Relaxed structures: F-43m ZnSe(110) on I-42m Ag2ZnSnS4(103)

5 cells of ZnSe(110) on 2 of Ag2ZnSnS4(103), with [001] along [010]; the film is strained by +2.1% and −3.4% in the plane and +1.1% along its normal. The learned potential PET-MAD placed the film on the substrate, for up to three pairs of terminations. DFT then relaxed up to 6 Å on each side of the interface, with the rest of the substrate held and the rest of the film rigid, and the same atoms of each slab alone.

The interface (28 Ag, 56 S, 50 Se, 14 Sn and 64 Zn atoms), relaxed in r2SCAN+rVV10:
212
Lattice="5.4507 0 0 0 20.3729 0 0 0 56" pbc="T T F"
S 3.985 4.014 7.121
S 1.26 14.201 7.121
S 4.249 0.047 7.362
S 1.524 10.233 7.362
Sn 5.042 2.152 8
Sn 2.317 12.338 8
S 1.229 6.18 8.579
S 3.954 16.366 8.579
Ag 2.396 8.393 8.685
Ag 5.122 18.579 8.685
Zn 2.656 4.419 8.97
Zn 5.382 14.605 8.97
S 1.512 2.341 9.415
S 4.237 12.528 9.415
Ag 2.998 0.235 9.576
Ag 0.273 10.421 9.576
S 4.158 8.511 10.409
S 1.432 18.697 10.409
Sn 0.01 6.468 10.612
Sn 2.736 16.654 10.612
S 4.012 4.549 10.919
S 1.286 14.735 10.919
Ag 5.422 2.519 11.44
Ag 2.697 12.705 11.44
S 4.125 0.396 11.916
S 1.399 10.582 11.916
Zn 2.731 8.683 12.26
Zn 0.006 18.869 12.26
S 1.397 6.784 12.589
S 4.122 16.971 12.589
Ag 2.725 4.685 13.071
Ag 0 14.872 13.071
S 1.328 2.641 13.595
S 4.054 12.828 13.595
Sn 2.725 0.686 13.884
Sn 0 10.872 13.884
S 4.054 8.917 14.174
S 1.328 19.103 14.174
Ag 0 6.873 14.697
Ag 2.725 17.059 14.697
S 4.122 4.774 15.179
S 1.397 14.96 15.179
Zn 0 2.873 15.51
Zn 2.725 13.06 15.51
S 4.122 0.973 15.84
S 1.397 11.159 15.84
Ag 2.725 9.06 16.323
Ag 0 19.247 16.323
S 1.328 7.016 16.846
S 4.054 17.203 16.846
Sn 2.725 5.061 17.135
Sn 0 15.247 17.135
S 1.328 3.105 17.425
S 4.054 13.292 17.425
Ag 2.725 1.061 17.948
Ag 0 11.248 17.948
S 4.122 9.149 18.431
S 1.397 19.335 18.431
Zn 0 7.248 18.761
Zn 2.725 17.435 18.761
S 4.122 5.348 19.091
S 1.397 15.534 19.091
Ag 0 3.249 19.574
Ag 2.725 13.435 19.574
S 4.054 1.205 20.097
S 1.328 11.391 20.097
Sn 2.725 9.436 20.387
Sn 0 19.622 20.387
S 1.328 7.48 20.676
S 4.054 17.667 20.676
Ag 2.725 5.436 21.199
Ag 0 15.623 21.199
S 1.397 3.337 21.682
S 4.122 13.524 21.682
Zn 2.725 1.437 22.012
Zn 0 11.623 22.012
S 4.122 9.723 22.343
S 1.397 19.909 22.343
Ag 0 7.624 22.825
Ag 2.725 17.81 22.825
S 4.054 5.58 23.348
S 1.328 15.766 23.348
Sn 0 3.624 23.638
Sn 2.725 13.811 23.638
S 4.072 1.688 24.005
S 1.233 11.926 23.997
Ag 2.691 9.886 24.407
Ag 0.278 20.243 24.71
S 4.388 18.006 24.833
S 1.203 7.817 24.961
Zn 2.475 5.85 25.066
Zn 0.1 16.021 25.321
S 1.595 3.733 25.403
S 4.053 14.15 25.679
Ag 5.41 12.081 26.288
S 2.067 0.144 26.533
Ag 4.214 1.638 26.727
S 3.704 9.962 26.719
Ag 5.155 4.46 26.759
Sn 5.015 7.955 26.756
Sn 3.111 18.301 26.86
S 3.499 6.116 27.107
S 1.674 16.298 27.115
Ag 2.397 13.614 27.649
S 4.865 19.253 28.312
S 0.937 11.668 28.53
Zn 1.764 1.163 28.565
S 0.177 2.768 28.59
Zn 2.176 9.751 28.556
Ag 1.505 5.04 28.846
S 0.88 7.693 28.768
Ag 0.968 17.573 29.204
Zn 4.933 11.6 30.333
Se 3.345 13.496 30.319
Zn 4.755 7.45 30.528
Se 3.065 1.186 30.587
Zn 4.559 3.203 30.608
Se 3.407 5.341 30.588
Se 3.509 9.54 30.575
Zn 4.322 19.473 30.576
Se 3.045 17.428 30.716
Zn 4.339 15.456 31.07
Zn 2.065 13.401 32.423
Zn 2.033 9.448 32.521
Se 0.634 11.457 32.521
Se 0.407 19.571 32.529
Zn 1.767 1.23 32.644
Se 0.546 3.313 32.579
Zn 2.006 5.34 32.561
Se 0.665 7.393 32.567
Se 0.62 15.451 32.67
Zn 1.796 17.584 32.766
Zn 4.706 11.443 34.548
Se 3.258 1.26 34.58
Zn 4.634 3.309 34.602
Se 3.313 5.35 34.618
Zn 4.694 7.387 34.559
Se 3.331 9.417 34.598
Se 3.287 13.445 34.567
Zn 4.626 15.453 34.64
Se 3.305 17.536 34.646
Zn 4.604 19.604 34.626
Zn 1.923 1.252 36.614
Se 0.572 3.29 36.614
Zn 1.923 5.327 36.614
Se 0.572 7.364 36.614
Zn 1.923 9.402 36.614
Se 0.572 11.439 36.614
Zn 1.923 13.476 36.614
Se 0.572 15.514 36.614
Zn 1.923 17.551 36.614
Se 0.572 19.588 36.614
Se 3.297 1.252 38.632
Zn 4.649 3.29 38.633
Se 3.297 5.327 38.632
Zn 4.649 7.364 38.633
Se 3.297 9.402 38.632
Zn 4.649 11.439 38.633
Se 3.297 13.476 38.632
Zn 4.649 15.514 38.633
Se 3.297 17.551 38.632
Zn 4.649 19.588 38.633
Zn 1.923 1.252 40.651
Se 0.572 3.29 40.651
Zn 1.923 5.327 40.651
Se 0.572 7.364 40.651
Zn 1.923 9.402 40.651
Se 0.572 11.439 40.651
Zn 1.923 13.476 40.651
Se 0.572 15.514 40.651
Zn 1.923 17.551 40.651
Se 0.572 19.588 40.651
Se 3.297 1.252 42.67
Zn 4.649 3.29 42.67
Se 3.297 5.327 42.67
Zn 4.649 7.364 42.67
Se 3.297 9.402 42.67
Zn 4.649 11.439 42.67
Se 3.297 13.476 42.67
Zn 4.649 15.514 42.67
Se 3.297 17.551 42.67
Zn 4.649 19.588 42.67
Zn 1.914 1.259 44.662
Se 0.555 3.296 44.703
Zn 1.914 5.334 44.662
Se 0.555 7.37 44.703
Zn 1.914 9.409 44.662
Se 0.555 11.445 44.703
Zn 1.914 13.483 44.662
Se 0.555 15.52 44.703
Zn 1.914 17.558 44.662
Se 0.555 19.594 44.703
Se 3.302 1.263 46.676
Se 3.302 5.337 46.676
Se 3.302 9.412 46.676
Se 3.302 13.487 46.676
Se 3.302 17.561 46.676
Zn 4.667 3.3 46.78
Zn 4.667 7.375 46.78
Zn 4.667 11.45 46.78
Zn 4.667 15.524 46.78
Zn 4.667 19.599 46.78
Zn 1.516 1.264 48.263
Zn 1.516 5.338 48.263
Zn 1.516 9.413 48.263
Zn 1.516 13.487 48.263
Zn 1.516 17.562 48.263
Se 0.436 3.301 48.881
Se 0.436 7.375 48.881
Se 0.436 11.45 48.881
Se 0.436 15.524 48.881
Se 0.436 19.599 48.881

The strained slab of F-43m ZnSe(110) alone (50 Se and 50 Zn atoms), relaxed in r2SCAN+rVV10:
100
Lattice="5.4507 0 0 0 20.3729 0 0 0 32" pbc="T T F"
Se 3.151 1.257 6.76
Se 3.15 5.332 6.758
Se 3.151 9.406 6.759
Se 3.15 13.48 6.758
Se 3.15 17.555 6.758
Zn 4.231 3.295 7.376
Zn 4.232 7.369 7.375
Zn 4.231 11.444 7.375
Zn 4.232 15.518 7.375
Zn 4.232 19.593 7.376
Zn 1.936 1.256 8.865
Zn 1.936 5.33 8.863
Zn 1.936 9.405 8.864
Zn 1.936 13.48 8.864
Zn 1.936 17.554 8.864
Se 0.568 3.292 8.965
Se 0.568 7.367 8.965
Se 0.568 11.442 8.965
Se 0.568 15.516 8.965
Se 0.568 19.591 8.965
Se 3.275 1.253 10.94
Se 3.274 5.328 10.94
Se 3.274 9.403 10.94
Se 3.275 13.477 10.94
Se 3.275 17.552 10.94
Zn 4.636 3.291 10.984
Zn 4.636 7.365 10.983
Zn 4.636 11.44 10.984
Zn 4.636 15.515 10.983
Zn 4.637 19.589 10.984
Zn 1.923 1.25 12.976
Se 0.572 3.287 12.975
Zn 1.923 5.325 12.976
Se 0.572 7.362 12.975
Zn 1.923 9.399 12.976
Se 0.572 11.437 12.975
Zn 1.923 13.474 12.976
Se 0.572 15.511 12.975
Zn 1.923 17.549 12.976
Se 0.572 19.586 12.975
Se 3.297 1.25 14.994
Zn 4.649 3.287 14.994
Se 3.297 5.325 14.994
Zn 4.649 7.362 14.994
Se 3.297 9.399 14.994
Zn 4.649 11.437 14.994
Se 3.297 13.474 14.994
Zn 4.649 15.511 14.994
Se 3.297 17.548 14.994
Zn 4.649 19.586 14.994
Zn 1.923 1.25 17.013
Se 0.572 3.287 17.012
Zn 1.923 5.325 17.013
Se 0.572 7.362 17.012
Zn 1.923 9.399 17.013
Se 0.572 11.437 17.012
Zn 1.923 13.474 17.013
Se 0.572 15.511 17.012
Zn 1.923 17.549 17.013
Se 0.572 19.586 17.012
Se 3.297 1.25 19.031
Zn 4.649 3.287 19.031
Se 3.297 5.325 19.031
Zn 4.649 7.362 19.031
Se 3.297 9.399 19.031
Zn 4.649 11.437 19.031
Se 3.297 13.474 19.031
Zn 4.649 15.511 19.031
Se 3.297 17.548 19.031
Zn 4.649 19.586 19.031
Zn 1.914 1.257 21.023
Zn 1.914 5.332 21.023
Zn 1.914 9.406 21.023
Zn 1.914 13.481 21.023
Zn 1.914 17.555 21.023
Se 0.554 3.293 21.064
Se 0.554 7.368 21.064
Se 0.554 11.443 21.064
Se 0.554 15.517 21.064
Se 0.554 19.592 21.064
Se 3.302 1.26 23.038
Se 3.302 5.335 23.038
Se 3.302 9.409 23.038
Se 3.302 13.484 23.038
Se 3.302 17.559 23.038
Zn 4.667 3.298 23.141
Zn 4.667 7.373 23.141
Zn 4.667 11.447 23.141
Zn 4.667 15.522 23.141
Zn 4.667 19.596 23.141
Zn 1.515 1.261 24.625
Zn 1.515 5.336 24.625
Zn 1.515 9.41 24.625
Zn 1.515 13.485 24.625
Zn 1.515 17.56 24.625
Se 0.436 3.298 25.242
Se 0.436 7.373 25.242
Se 0.436 11.447 25.242
Se 0.436 15.522 25.242
Se 0.436 19.597 25.242

The interface (28 Ag, 56 S, 50 Se, 14 Sn and 64 Zn atoms), relaxed in r2SCAN+rVV10:
212
Lattice="5.4507 0 0 0 20.3729 0 0 0 56" pbc="T T F"
S 1.032 1.687 7.032
S 3.758 11.874 7.032
S 4.103 8.091 7.354
S 1.378 18.277 7.354
Ag 2.618 3.295 7.634
Ag 5.343 13.482 7.634
Zn 4.951 10.043 7.878
Zn 2.225 20.229 7.878
Ag 0.082 6.879 8.761
Ag 2.807 17.065 8.761
S 4.274 4.334 8.912
S 1.549 14.52 8.912
Sn 5.346 2.15 9.141
Sn 2.621 12.336 9.141
S 4.023 0.118 9.364
S 1.298 10.305 9.364
Ag 3.091 8.366 9.633
Ag 0.366 18.553 9.633
S 1.569 6.302 10.53
S 4.294 16.488 10.53
Zn 2.744 4.3 10.731
Zn 0.019 14.486 10.731
S 1.408 2.406 11.045
S 4.133 12.592 11.045
Ag 2.739 0.291 11.533
Ag 0.013 10.478 11.533
S 4.054 8.453 12.078
S 1.328 18.639 12.078
Sn 0 6.497 12.368
Sn 2.725 16.684 12.368
S 4.054 4.542 12.657
S 1.328 14.728 12.657
Ag 0 2.498 13.18
Ag 2.725 12.684 13.18
S 4.122 0.399 13.663
S 1.397 10.585 13.663
Zn 2.725 8.685 13.993
Zn 0 18.871 13.993
S 1.397 6.784 14.324
S 4.122 16.971 14.324
Ag 2.725 4.685 14.806
Ag 0 14.872 14.806
S 1.328 2.641 15.329
S 4.054 12.828 15.329
Sn 2.725 0.686 15.619
Sn 0 10.872 15.619
S 4.054 8.917 15.908
S 1.328 19.103 15.908
Ag 0 6.873 16.432
Ag 2.725 17.059 16.432
S 4.122 4.774 16.914
S 1.397 14.96 16.914
Zn 0 2.873 17.244
Zn 2.725 13.06 17.244
S 4.122 0.973 17.575
S 1.397 11.159 17.575
Ag 2.725 9.06 18.057
Ag 0 19.247 18.057
S 1.328 7.016 18.58
S 4.054 17.203 18.58
Sn 2.725 5.061 18.87
Sn 0 15.247 18.87
S 1.328 3.105 19.159
S 4.054 13.292 19.159
Ag 2.725 1.061 19.683
Ag 0 11.248 19.683
S 4.122 9.149 20.165
S 1.397 19.335 20.165
Zn 0 7.248 20.495
Zn 2.725 17.435 20.495
S 4.122 5.348 20.826
S 1.397 15.534 20.826
Ag 0 3.249 21.308
Ag 2.725 13.435 21.308
S 4.054 1.205 21.832
S 1.328 11.391 21.832
Sn 2.725 9.436 22.121
Sn 0 19.622 22.121
S 1.328 7.48 22.411
S 4.054 17.667 22.411
Ag 2.725 5.436 22.934
Ag 0 15.623 22.934
S 1.397 3.337 23.416
S 4.122 13.524 23.416
Zn 2.702 1.407 23.742
Zn 5.414 11.567 23.747
S 4.138 9.64 24.043
S 1.277 19.972 24.167
Ag 2.698 17.88 24.505
Ag 0.437 7.841 24.913
S 4.309 5.649 24.962
S 1.225 15.891 25.085
Sn 5.426 3.584 25.3
Sn 2.602 13.883 25.267
S 1.262 11.94 25.649
S 3.843 1.805 25.808
Ag 2.694 9.969 26.219
Ag 5.246 20.084 26.261
S 3.895 17.978 26.756
S 2.113 7.494 26.862
Zn 5.202 15.954 26.91
Zn 3.444 5.709 27.113
S 1.355 4.019 27.348
S 5.047 9.597 27.258
S 3.781 14.199 27.33
Ag 4.678 11.958 27.46
Ag 2.614 1.814 28.08
S 5.329 5.061 28.477
S 1.05 20.205 28.526
Sn 2.342 18.142 28.605
Sn 0.858 8.249 28.808
S 1.054 16.126 28.848
Zn 5.19 0.076 30.492
Se 3.735 2.039 30.456
Se 3.44 10.168 30.534
Se 3.362 6.212 30.552
Se 3.564 14.236 30.587
Zn 4.785 4.228 30.688
Zn 5.085 16.093 30.703
Se 3.818 18.316 30.718
Zn 4.709 8.164 31.02
Zn 4.602 12.178 31.108
Zn 2.369 2.036 32.507
Se 0.972 0.012 32.602
Se 0.906 4.044 32.563
Zn 2.262 10.158 32.642
Zn 2.224 6.097 32.682
Se 0.944 12.229 32.699
Zn 2.354 14.283 32.652
Se 0.971 16.311 32.716
Zn 2.296 18.347 32.698
Se 0.879 8.141 32.793
Se 3.636 2.043 34.628
Zn 5.038 4.053 34.646
Zn 5.034 0.038 34.651
Se 3.642 6.075 34.677
Se 3.631 10.195 34.685
Zn 5.013 12.215 34.703
Se 3.667 14.259 34.708
Zn 5.007 16.293 34.696
Se 3.688 18.358 34.688
Zn 4.939 8.144 34.76
Se 0.934 0 36.7
Zn 2.285 2.037 36.7
Se 0.934 4.074 36.7
Zn 2.285 6.112 36.7
Se 0.934 8.149 36.7
Zn 2.285 10.186 36.7
Se 0.934 12.223 36.7
Zn 2.285 14.261 36.7
Se 0.934 16.298 36.7
Zn 2.285 18.335 36.7
Zn 5.011 0 38.719
Se 3.659 2.037 38.718
Zn 5.011 4.074 38.719
Se 3.659 6.112 38.718
Zn 5.011 8.149 38.719
Se 3.659 10.186 38.718
Zn 5.011 12.223 38.719
Se 3.659 14.261 38.718
Zn 5.011 16.298 38.719
Se 3.659 18.335 38.718
Se 0.934 0 40.737
Zn 2.285 2.037 40.737
Se 0.934 4.074 40.737
Zn 2.285 6.112 40.737
Se 0.934 8.149 40.737
Zn 2.285 10.186 40.737
Se 0.934 12.223 40.737
Zn 2.285 14.261 40.737
Se 0.934 16.298 40.737
Zn 2.285 18.335 40.737
Zn 5.011 0 42.756
Se 3.659 2.037 42.756
Zn 5.011 4.074 42.756
Se 3.659 6.112 42.756
Zn 5.011 8.149 42.756
Se 3.659 10.186 42.756
Zn 5.011 12.223 42.756
Se 3.659 14.261 42.756
Zn 5.011 16.298 42.756
Se 3.659 18.335 42.756
Zn 2.276 2.044 44.748
Zn 2.276 6.118 44.748
Zn 2.276 10.193 44.748
Zn 2.276 14.268 44.748
Zn 2.276 18.342 44.748
Se 0.916 0.006 44.789
Se 0.916 4.08 44.789
Se 0.916 8.155 44.789
Se 0.916 12.229 44.789
Se 0.916 16.304 44.789
Se 3.664 2.047 46.762
Se 3.664 6.122 46.762
Se 3.664 10.196 46.762
Se 3.664 14.271 46.762
Se 3.664 18.346 46.762
Zn 5.029 0.01 46.866
Zn 5.029 4.085 46.866
Zn 5.029 8.159 46.866
Zn 5.029 12.234 46.866
Zn 5.029 16.309 46.866
Zn 1.877 2.048 48.349
Zn 1.877 6.123 48.349
Zn 1.877 10.197 48.349
Zn 1.877 14.272 48.349
Zn 1.877 18.346 48.349
Se 0.798 0.011 48.967
Se 0.798 4.085 48.967
Se 0.798 8.16 48.967
Se 0.798 12.234 48.967
Se 0.798 16.309 48.967
